Relaxed surfaces of NaCaP (P-62m)

Miller indices refer to the conventional cell with roughly a = 7.5 Å, c = 4.3 Å. A slab's termination, or an adsorbate's site, needn't be the most stable one. Unless it was free, the lattice is the bulk crystal's, which may come from another functional.

A (0001) slab (36 Ca, 36 Na and 36 P atoms), relaxed in r2SCAN:
108
Lattice="12.802 0 0 0 14.7825 0 0 0 27.9308" pbc="T T F"
P 0.862 7.736 7.212
P 6.967 11.321 7.422
Ca 9.373 12.844 7.694
Ca 3.329 9.276 7.865
Ca 6.216 13.997 7.924
Ca 2.715 5.902 7.979
Ca 9.016 9.369 7.98
Ca 0.032 10.211 7.954
Na 12.653 4.447 8.288
Na 1.979 1.172 9.188
Na 10.968 1.307 9.33
Na 8.3 4.968 9.324
Na 11.383 6.997 9.374
P 10.715 11.174 9.449
Na 6.32 9.212 9.538
Na 4.689 11.907 9.542
Na 0.162 13.03 9.502
P 8.487 14.707 9.542
Na 6.496 1.924 9.629
Na 4.915 4.758 9.734
P 2.06 10.972 9.75
P 2.25 3.868 9.767
P 4.197 7.451 9.821
P 4.4 14.771 9.838
Na 1.411 8.101 9.926
P 8.584 7.592 9.99
Na 7.899 11.85 9.998
P 10.673 3.93 10.05
P 0.061 0.174 11.426
Ca 0.081 3.278 11.647
Ca 10.234 13.432 11.639
Ca 3.76 2.212 11.742
P 6.517 3.836 11.668
Ca 2.698 13.305 11.742
Ca 9.056 2.384 11.793
Ca 12.77 10.397 11.85
Ca 2.544 5.925 11.93
Ca 6.437 6.877 11.851
Ca 3.711 9.573 11.932
P 6.225 11.038 11.875
Ca 6.351 14.135 11.851
P 12.706 7.458 12.016
Ca 9.134 9.48 11.964
Ca 10.178 5.95 12.057
Na 11.297 1.06 13.721
P 10.65 11.22 13.735
P 8.563 0.096 13.75
Na 1.532 0.983 13.799
Na 6.394 1.956 13.841
Na 0.003 13.06 13.763
P 4.25 0.049 13.923
Na 4.812 4.643 13.87
Na 7.949 12.062 13.868
P 2.108 3.763 13.966
P 4.25 7.441 14.008
P 2.108 11.154 13.965
Na 7.949 4.671 14.062
Na 1.532 8.374 14.132
Na 6.394 9.347 14.09
Na 4.812 12.034 14.06
P 10.65 3.829 14.195
Na 0.003 5.669 14.168
P 8.563 7.487 14.18
Na 11.297 8.451 14.21
P 12.706 0.067 15.915
Ca 10.178 13.341 15.873
Ca 9.134 2.088 15.966
Ca 3.711 2.181 15.999
Ca 2.544 13.316 16.001
Ca 12.77 3.005 16.081
P 6.225 3.646 16.056
Ca 6.351 6.743 16.08
Ca 9.056 9.775 16.138
Ca 6.437 14.269 16.08
Ca 2.698 5.913 16.189
Ca 3.76 9.604 16.189
Ca 10.234 6.041 16.292
Ca 0.081 10.669 16.284
P 6.517 11.227 16.263
P 0.061 7.565 16.505
P 8.584 0.2 17.941
Na 7.899 4.459 17.933
P 10.673 11.321 17.88
Na 1.411 0.71 18.005
P 4.197 0.06 18.11
P 4.4 7.38 18.093
P 2.06 3.58 18.181
P 2.25 11.259 18.163
Na 4.915 12.15 18.197
Na 6.496 9.316 18.302
Na 6.32 1.821 18.393
Na 4.689 4.515 18.389
Na 0.162 5.639 18.429
P 8.487 7.316 18.389
P 10.715 3.783 18.482
Na 10.968 8.698 18.601
Na 8.3 12.36 18.606
Na 11.383 14.388 18.556
Na 1.979 8.563 18.743
Na 12.653 11.838 19.643
Ca 9.016 1.978 19.951
Ca 0.032 2.82 19.977
Ca 6.216 6.606 20.007
Ca 2.715 13.293 19.951
Ca 3.329 1.885 20.065
Ca 9.373 5.453 20.237
P 6.967 3.93 20.509
P 0.862 0.345 20.719
